Relaxed point defects in Ga3Zn5Sb3MgN12 (Pc)

Each is one defect in a periodic cell, named by the atoms that it adds and removes. Nearby atoms may have rearranged, and its site needn't be the most stable one. Unless it was free, the lattice is the bulk crystal's, which may come from another functional.

One N vacancy (Ga12Mg4N47Sb12Zn20, charge +1), loosely relaxed in r2SCAN+rVV10:
95
Lattice="1.0579 5.6484 -8.4207 1.0579 -5.6484 -8.4207 -12.5384 0 0.0028" pbc="T T T"
N -8.147 1.015 -14.429
N -1.857 0.953 -14.307
Ga -5.543 -1.873 -14.007
Zn 0.726 -1.884 -14.009
Mg -8.662 -0.964 -14.049
Sb -2.424 -0.925 -13.991
N -1.032 -1.939 -12.985
N -7.169 -1.842 -12.96
N -4.142 -0.999 -12.982
N -10.396 -0.915 -12.919
Zn -4.697 0.941 -12.621
Sb 1.571 0.967 -12.643
Zn -7.814 1.897 -12.625
Ga -1.549 1.878 -12.628
N -0.154 1 -11.623
N -3.18 1.846 -11.562
N -9.582 1.956 -11.602
N -6.395 0.944 -11.481
Zn -4.017 3.605 -11.392
Zn -3.799 -1.954 -11.189
Ga -10.085 -1.854 -11.239
Sb -6.931 -0.967 -11.198
Zn -0.68 -0.959 -11.236
N 0.805 -1.842 -10.204
N -8.672 -0.997 -10.216
N -5.547 3.714 -10.151
N 0.793 3.803 -10.188
N -5.54 -1.937 -10.148
N -2.381 -0.941 -10.113
Mg -9.182 -4.653 -9.839
Ga -6.025 -3.779 -9.796
Zn 0.178 -3.737 -9.819
Sb -2.964 0.929 -9.803
Mg -9.195 0.977 -9.835
Ga -6.082 1.872 -9.789
Zn 0.196 1.89 -9.835
N -4.632 -4.681 -8.816
N -7.676 -3.791 -8.751
N -1.57 -3.739 -8.796
N -4.677 0.99 -8.785
N -1.563 1.954 -8.795
N -10.923 -4.708 -8.714
N -10.938 0.933 -8.713
N -7.704 1.863 -8.741
Ga -2.099 -1.923 -8.45
Zn -8.346 -1.9 -8.424
Zn -5.227 -0.971 -8.402
Sb 1.037 -0.955 -8.439
Zn -8.342 3.761 -8.412
Zn -5.229 4.716 -8.395
Sb 1.058 4.712 -8.431
Ga -2.054 3.682 -8.211
N -10.114 -1.942 -7.4
N -3.725 -1.85 -7.375
N -0.704 -0.997 -7.439
N -10.113 3.707 -7.399
N -0.67 4.682 -7.404
N -6.936 -0.93 -7.283
N -3.735 3.81 -7.346
N -6.929 4.711 -7.271
Sb -7.464 -4.677 -6.992
Zn -1.222 -4.647 -7.034
Ga -10.617 -3.769 -7.033
Zn -4.33 -3.764 -7.044
Zn -1.209 0.94 -7.016
Sb -7.473 0.971 -6.983
Ga -10.619 1.877 -7.043
Zn -4.355 1.893 -6.995
N 0.275 -3.791 -5.987
N -9.216 1.012 -6.007
N 0.269 1.864 -6.002
N -6.064 -3.709 -5.94
N -2.911 0.95 -5.897
N -6.077 1.943 -5.933
Zn -0.337 -1.891 -5.651
Ga -6.616 -1.878 -5.618
Mg -9.732 -0.971 -5.631
Sb -3.484 -0.937 -5.629
N -2.111 -1.931 -4.563
N -5.21 -0.968 -4.609
N -8.23 -1.85 -4.537
N -11.48 -0.916 -4.494
Sb -11.998 0.993 -4.233
Zn -5.742 0.991 -4.17
Zn -8.867 1.913 -4.212
Ga -2.633 1.883 -4.196
N -1.194 1.013 -3.213
N -10.627 1.969 -3.187
N -7.462 0.952 -3.067
N -4.234 1.806 -3.114
Zn -1.506 -0.941 -2.986
Ga -11.133 -1.868 -2.824
Sb -8.007 -0.943 -2.787
N -9.739 -0.995 -1.793
Sb -3.933 0.738 -1.406

One N vacancy (Ga12Mg4N47Sb12Zn20, charge -1), loosely relaxed in r2SCAN+rVV10:
95
Lattice="1.0579 5.6484 -8.4207 1.0579 -5.6484 -8.4207 -12.5384 0 0.0028" pbc="T T T"
N -8.143 1.023 -14.417
N -1.857 0.945 -14.329
Mg -8.677 -0.958 -14.047
Sb -2.411 -0.945 -14.033
N -1.024 -1.937 -12.992
N -7.169 -1.842 -12.98
N -4.149 -0.986 -13.033
N -10.394 -0.921 -12.904
Sb -10.945 0.987 -12.613
Zn -4.691 0.967 -12.63
Ga -1.542 1.872 -12.641
Zn -7.817 1.963 -12.606
N -0.153 0.975 -11.632
N -3.178 1.817 -11.597
N -9.587 2.02 -11.575
N -6.397 0.944 -11.499
Zn -3.78 3.739 -11.252
Ga -10.079 -1.881 -11.245
Zn -3.81 -1.903 -11.235
Sb -6.933 -0.957 -11.218
Zn -0.673 -0.971 -11.242
N -5.546 -1.926 -10.16
N 0.817 -1.856 -10.193
N -8.671 -1.001 -10.222
N -5.431 3.676 -10.165
N 0.639 3.743 -10.189
N -2.379 -0.954 -10.121
Mg -9.198 0.988 -9.851
Sb -2.956 -4.7 -9.82
Ga -6.069 -3.769 -9.845
Zn 0.184 -3.757 -9.836
Sb -2.953 0.933 -9.826
Zn 0.156 1.848 -9.821
Ga -6.031 1.894 -9.823
N -4.684 -4.655 -8.803
N -7.726 -3.831 -8.795
N -1.556 -3.717 -8.78
N -4.671 0.958 -8.803
N -7.688 1.868 -8.777
N -1.584 1.92 -8.765
N -10.944 -4.717 -8.696
N -10.927 0.918 -8.709
Sb 1.033 4.676 -8.481
Zn -8.347 -1.914 -8.429
Ga -2.075 -1.886 -8.435
Zn -5.222 -0.975 -8.404
Sb 1.053 -0.969 -8.422
Zn -8.384 3.711 -8.396
Ga -2.077 3.768 -8.435
Zn -5.204 4.669 -8.433
N -10.098 -1.95 -7.376
N -3.712 -1.849 -7.39
N -0.679 -0.998 -7.417
N -10.131 3.703 -7.393
N -3.714 3.808 -7.371
N -0.677 4.653 -7.416
N -6.935 -0.95 -7.279
N -6.955 4.706 -7.321
Sb -7.475 -4.675 -7.009
Zn -1.206 -4.694 -7.028
Ga -10.627 -3.78 -7.019
Zn -4.338 -3.746 -7.021
Sb -7.465 0.96 -7.011
Zn -1.209 0.96 -7.024
Ga -10.625 1.862 -7.031
Zn -4.323 1.902 -7.033
N 0.269 -3.804 -5.978
N -6.081 -3.7 -5.962
N -9.201 1.006 -6.021
N -6.067 1.943 -5.982
N 0.278 1.852 -5.983
N -2.908 0.946 -5.903
Ga -6.607 -1.864 -5.553
Zn -0.326 -1.897 -5.605
Mg -9.702 -0.986 -5.576
Sb -3.462 -0.95 -5.631
Ga -6.601 3.767 -5.618
Zn -0.33 3.767 -5.62
N -2.088 -1.944 -4.584
N -5.167 -0.982 -4.612
N -8.192 -1.811 -4.473
N -11.458 -0.945 -4.469
Sb 0.524 0.939 -4.224
Zn -5.717 0.961 -4.221
Zn -8.828 1.884 -4.208
Ga -2.602 1.88 -4.218
N -1.205 0.996 -3.211
N -10.616 1.931 -3.191
N -4.233 1.851 -3.164
N -7.371 0.985 -3.12
Zn -1.783 -0.951 -2.843
Ga -11.176 -1.774 -2.645
Sb -8.005 -0.916 -2.643
N -3.451 -0.933 -1.688
Mg -10.3 0.902 -1.441

One N vacancy (Ga12Mg4N47Sb12Zn20, atomic moments summing to 0.6 μB), loosely relaxed in r2SCAN+rVV10:
95
Lattice="1.0579 5.6484 -8.4207 1.0579 -5.6484 -8.4207 -12.5384 0 0.0028" pbc="T T T"
N -8.145 1.013 -14.425
N -1.855 0.946 -14.323
Ga -5.527 -1.887 -14.006
Mg -8.668 -0.965 -14.048
Sb -2.412 -0.943 -14.03
N -7.167 -1.852 -12.971
N -1.026 -1.938 -12.989
N -4.139 -0.981 -13.014
N -10.394 -0.924 -12.919
Zn -4.69 0.966 -12.613
Sb 1.575 0.97 -12.639
Zn -7.813 1.937 -12.621
Ga -1.552 1.878 -12.635
N -0.153 0.983 -11.632
N -3.186 1.835 -11.583
N -9.589 1.991 -11.597
N -6.405 0.94 -11.491
Ga -10.086 -1.87 -11.252
Zn -3.808 -1.903 -11.223
Sb -6.932 -0.964 -11.21
Zn -0.681 -0.969 -11.24
Zn -3.809 3.751 -11.234
N -5.547 -1.938 -10.155
N 0.814 -1.853 -10.199
N -8.675 -1.006 -10.224
N -5.496 3.695 -10.164
N 0.715 3.774 -10.198
N -2.381 -0.948 -10.115
Mg -9.232 -4.612 -9.851
Mg -9.192 0.983 -9.851
Sb -2.951 -4.7 -9.815
Ga -6.064 -3.779 -9.829
Zn 0.182 -3.752 -9.841
Sb -2.95 0.939 -9.819
Ga -6.037 1.888 -9.816
Zn 0.172 1.861 -9.828
N -4.675 -4.659 -8.796
N -7.707 -3.819 -8.769
N -1.551 -3.713 -8.78
N -4.671 0.966 -8.796
N -7.687 1.859 -8.76
N -1.567 1.931 -8.774
N -10.923 -4.726 -8.714
N -10.922 0.923 -8.716
Sb 1.028 4.688 -8.462
Zn -8.343 -1.902 -8.424
Ga -2.079 -1.882 -8.431
Zn -5.22 -0.977 -8.401
Sb 1.049 -0.962 -8.432
Ga -2.084 3.766 -8.428
Zn -5.197 4.674 -8.43
Zn -8.301 3.681 -8.267
N -10.102 -1.951 -7.393
N -3.713 -1.847 -7.379
N -0.679 -0.99 -7.423
N -10.104 3.71 -7.423
N -3.716 3.802 -7.366
N -0.678 4.656 -7.417
N -6.934 -0.959 -7.266
N -6.916 4.72 -7.281
Sb -7.463 -4.667 -6.99
Zn -1.215 -4.685 -7.03
Ga -10.618 -3.777 -7.028
Zn -4.338 -3.743 -7.014
Sb -7.455 0.947 -6.993
Zn -1.211 0.965 -7.03
Ga -10.617 1.864 -7.042
Zn -4.33 1.897 -7.016
N 0.276 -3.804 -5.992
N -9.201 1.01 -6.023
N 0.282 1.861 -5.999
N -6.075 -3.698 -5.941
N -2.905 0.945 -5.901
N -6.069 1.932 -5.949
Zn -0.346 -1.903 -5.633
Mg -9.701 -0.98 -5.607
Sb -3.469 -0.946 -5.62
Zn -0.342 3.761 -5.621
Ga -6.611 -1.867 -5.537
N -2.085 -1.942 -4.579
N -5.176 -0.983 -4.598
N -8.219 -1.821 -4.475
N -11.465 -0.927 -4.516
Zn -5.746 0.94 -4.184
Sb 0.508 0.956 -4.239
Zn -8.84 1.881 -4.21
Ga -2.617 1.881 -4.215
N -1.21 0.994 -3.213
N -4.248 1.845 -3.158
N -10.632 1.942 -3.21
N -7.434 0.937 -3.081
Ga -11.218 -1.834 -2.802
Zn -1.78 -0.952 -2.838
Sb -8.093 -0.954 -2.642
N -3.448 -0.938 -1.683
